Relaxed structures from a DFT study of these cases:
- HfCl4 adsorbed on a full inhibitor layer of hexanethiol (bound by HexSH → C6H13S* + ½ H2; 6.1 per nm²) on bare Cu(111)
- the reaction HfCl4 → HfCl3* + Cl* at a full inhibitor layer of hexanethiol (bound by HexSH → C6H13S* + ½ H2; 6.1 per nm²) on bare Cu(111)
- the reaction [C6H13S]* + HfCl4 → Cl* + [C6H13S]HfCl3 at a full inhibitor layer of hexanethiol (bound by HexSH → C6H13S* + ½ H2; 6.1 per nm²) on bare Cu(111)
- HfCl4 adsorbed on a full inhibitor layer of hexanethiol (bound by HexSH → C6H13S* + ½ H2; 6.1 per nm²), less one molecule per cell, on bare Cu(111)
- the reaction [C6H13S]* + HfCl4 → Cl* + [C6H13S]HfCl3 at a full inhibitor layer of hexanethiol (bound by HexSH → C6H13S* + ½ H2; 6.1 per nm²), less one molecule per cell, on bare Cu(111)

They can include metastable forms and reference structures, such as a clean host or a free molecule. Learned potentials proposed many of the starting structures, and made any amorphous part.

A slab (C42ClCu108H91S7), relaxed in r2SCAN+rVV10 with the first 54 atoms held:
249
Lattice="13.0813 0 0 -6.5407 11.3288 0 0 0 35" pbc="T T F"
Cu 2.907 0 6
Cu 7.267 0 6
Cu 11.628 0 6
Cu 0.727 1.259 6
Cu 5.087 1.259 6
Cu 9.448 1.259 6
Cu -1.454 2.518 6
Cu 2.907 2.518 6
Cu 7.267 2.518 6
Cu 0.727 3.776 6
Cu 5.087 3.776 6
Cu 9.448 3.776 6
Cu -1.454 5.035 6
Cu 2.907 5.035 6
Cu 7.267 5.035 6
Cu -3.634 6.294 6
Cu 0.727 6.294 6
Cu 5.087 6.294 6
Cu -1.454 7.553 6
Cu 2.907 7.553 6
Cu 7.267 7.553 6
Cu -3.634 8.811 6
Cu 0.727 8.811 6
Cu 5.087 8.811 6
Cu -5.814 10.07 6
Cu -1.453 10.07 6
Cu 2.907 10.07 6
Cu 1.454 0 8.055
Cu 5.814 0 8.055
Cu 10.174 0 8.055
Cu -0.727 1.259 8.055
Cu 3.634 1.259 8.055
Cu 7.994 1.259 8.055
Cu 1.454 2.518 8.055
Cu 5.814 2.518 8.055
Cu 10.174 2.518 8.055
Cu -0.727 3.776 8.055
Cu 3.634 3.776 8.055
Cu 7.994 3.776 8.055
Cu -2.907 5.035 8.055
Cu 1.454 5.035 8.055
Cu 5.814 5.035 8.055
Cu -0.727 6.294 8.055
Cu 3.634 6.294 8.055
Cu 7.994 6.294 8.055
Cu -2.907 7.553 8.055
Cu 1.454 7.553 8.055
Cu 5.814 7.553 8.055
Cu -5.087 8.811 8.055
Cu -0.727 8.811 8.055
Cu 3.634 8.811 8.055
Cu -2.907 10.07 8.055
Cu 1.454 10.07 8.055
Cu 5.814 10.07 8.055
Cu 2.163 1.244 10.098
Cu 6.525 1.248 10.105
Cu 10.885 1.256 10.094
Cu 0.004 2.519 10.093
Cu 4.368 2.514 10.1
Cu 8.727 2.523 10.096
Cu -2.176 3.769 10.136
Cu 2.186 3.753 10.139
Cu 6.548 3.756 10.138
Cu -0.007 5.024 10.1
Cu 4.347 5.015 10.092
Cu 8.709 5.032 10.1
Cu -2.182 6.285 10.076
Cu 2.193 6.291 10.1
Cu 6.546 6.288 10.087
Cu 0.009 7.518 10.092
Cu 4.362 7.525 10.123
Cu 8.715 7.541 10.136
Cu -2.207 8.803 10.092
Cu 2.178 8.8 10.092
Cu 6.512 8.801 10.098
Cu -4.368 10.065 10.104
Cu 0.001 10.079 10.089
Cu 4.351 10.066 10.113
Cu -2.193 11.327 10.107
Cu 2.177 11.32 10.134
Cu 6.534 11.315 10.126
Cu 0.762 1.292 12.139
Cu 9.478 1.297 12.147
Cu -1.456 2.534 12.14
Cu 9.4 3.763 12.149
Cu -1.4 5.098 12.15
Cu -3.607 6.319 12.147
Cu 5.089 6.268 12.124
Cu 7.207 7.524 12.137
Cu -1.43 7.58 12.097
Cu 0.687 8.799 12.089
Cu -1.459 10.05 12.097
Cu 7.232 10.062 12.139
Cu 5.014 11.291 12.138
Cu 5.11 1.277 12.157
Cu 2.917 2.492 12.159
Cu 7.273 2.486 12.158
Cu 5.045 3.744 12.154
Cu 0.694 3.767 12.154
Cu 2.941 5.059 12.156
Cu 7.311 5.056 12.151
Cu 0.737 6.327 12.152
Cu 2.889 7.552 12.154
Cu -3.558 8.828 12.179
Cu 5.066 8.796 12.153
Cu 2.841 10.075 12.152
Cu -3.693 11.298 12.154
Cu 0.638 11.264 12.182
S 8.087 1.055 13.929
S 12.358 1.185 13.876
S -2.872 4.981 13.9
S 1.493 4.994 13.93
S 5.858 4.954 13.922
S 7.987 8.751 13.884
S 3.749 0.999 13.96
Cl 3.595 8.883 14.091
H 2.003 2.186 15.145
H 6.351 2.244 15.115
H 4.132 6.193 15.069
H -0.198 6.274 15.093
H 5.684 7.05 15.104
H 10.629 2.211 15.193
H 3.541 3.064 15.198
H 7.909 3.083 15.212
C 5.204 6.077 15.242
H 1.389 7.076 15.156
H -5.313 10.725 15.235
C 3.079 2.078 15.307
C 7.42 2.109 15.299
C 11.708 2.116 15.337
H -0.928 3.113 15.29
H 8.516 6 15.268
C 0.87 6.121 15.269
H -3.072 6.951 15.276
H 6.302 9.731 15.29
C 9.604 5.941 15.362
C 7.393 9.706 15.354
H 11.594 0.394 16.611
C 3.4 1.44 16.647
C 12.06 1.386 16.618
C 7.689 1.45 16.64
H 9.643 4.226 16.649
H -1.952 5.153 16.648
C 10.037 5.249 16.64
C 1.149 5.467 16.608
C 5.501 5.478 16.601
H 7.582 8.002 16.644
C -5.198 9.056 16.632
H -4.102 9.063 16.646
H 2.954 0.438 16.687
H 7.164 0.49 16.684
H 0.062 1.219 16.65
H 8.757 1.22 16.727
H 4.483 1.289 16.725
H 0.625 4.504 16.655
H 5.03 4.49 16.67
H 2.218 5.227 16.671
H 6.58 5.303 16.694
H 6.192 2.572 17.721
H 7.783 3.299 17.75
H 3.949 6.534 17.669
H 5.507 7.336 17.7
C 2.912 2.266 17.832
C 7.26 2.335 17.808
H 10.546 2.317 17.842
H 1.826 2.413 17.763
H -0.999 3.156 17.846
H 3.352 3.271 17.787
C 0.755 6.321 17.808
C 5.027 6.351 17.758
H -0.314 6.566 17.759
H 1.29 7.278 17.773
C 11.631 2.156 17.862
C 9.579 5.987 17.892
H 8.486 6.086 17.879
H -3.109 7.011 17.882
H 6.248 9.745 17.855
C 7.345 9.752 17.878
H -5.443 10.808 17.865
H 0.538 4.641 19.134
H 4.854 4.718 19.143
H 2.131 5.361 19.149
C 1.061 5.607 19.118
C 5.335 5.705 19.102
H 11.56 0.454 19.181
H 2.818 0.617 19.214
H 6.989 0.744 19.233
H 0.02 1.283 19.164
H 8.594 1.446 19.244
H 4.345 1.476 19.229
C 12.017 1.451 19.156
C 3.258 1.622 19.169
C 7.527 1.698 19.165
H 9.618 4.26 19.172
H -1.982 5.189 19.19
C 10.006 5.286 19.174
H 6.413 5.509 19.169
H 7.545 8.049 19.18
C -5.25 9.109 19.17
H -4.152 9.121 19.192
H 1.705 2.577 20.309
C 7.131 2.587 20.337
H 6.063 2.826 20.264
H 3.224 3.44 20.313
H 7.655 3.547 20.256
C 4.901 6.525 20.309
H -0.38 6.632 20.341
H 3.823 6.715 20.251
H 1.213 7.362 20.35
H 5.385 7.508 20.271
C 11.619 2.226 20.404
C 2.791 2.434 20.37
H 10.535 2.388 20.396
H -1.016 3.226 20.362
C 9.541 6.001 20.435
H 8.449 6.103 20.406
C 0.691 6.397 20.365
H -3.148 7.025 20.435
H 6.199 9.79 20.389
C 7.294 9.79 20.421
H -5.491 10.845 20.411
C 1.029 5.648 21.648
C 5.236 5.836 21.626
C 12.025 1.539 21.7
C 3.157 1.794 21.701
C 7.425 1.954 21.69
H 0.514 4.684 21.685
H 4.739 4.863 21.696
C 9.953 5.291 21.718
H 2.101 5.445 21.71
H 6.311 5.655 21.71
C 7.772 9.137 21.711
H 11.573 0.546 21.777
H 2.72 0.795 21.789
H 6.889 1.008 21.804
H 0.028 1.41 21.755
H 4.241 1.687 21.797
H 8.492 1.74 21.799
H 9.536 4.281 21.759
H -2.041 5.2 21.784
H 7.454 8.093 21.764
H -4.218 9.15 21.776
H 2.803 2.388 22.546
H 7.129 2.607 22.514
H 0.743 6.214 22.536
H 4.928 6.432 22.487
H 11.714 2.117 22.573
H 9.609 5.831 22.602
H 7.379 9.652 22.59

A molecule (C6Cl3H13HfS), relaxed in r2SCAN+rVV10:
24
C6Cl3H13HfS
C -1.042 0.032 3.62
C -1.105 0.617 2.216
C -0.685 -0.38 1.144
C -0.736 0.197 -0.264
C -0.278 -0.798 -1.319
C -0.32 -0.279 -2.747
S 0.746 1.199 -3.085
H -1.348 0.76 4.373
H -0.027 -0.292 3.862
H -1.696 -0.838 3.711
H -0.46 1.5 2.153
H -2.122 0.967 2.005
H 0.335 -0.724 1.353
H -1.326 -1.268 1.202
H -0.11 1.094 -0.311
H -1.758 0.522 -0.495
H -0.917 -1.689 -1.284
H 0.731 -1.156 -1.076
H -0.027 -1.049 -3.459
H -1.325 0.059 -3.003
Hf 2.888 0.524 -2.318
Cl 3.226 -1.659 -3.005
Cl 4.375 2.006 -3.27
Cl 2.981 0.651 -0.003
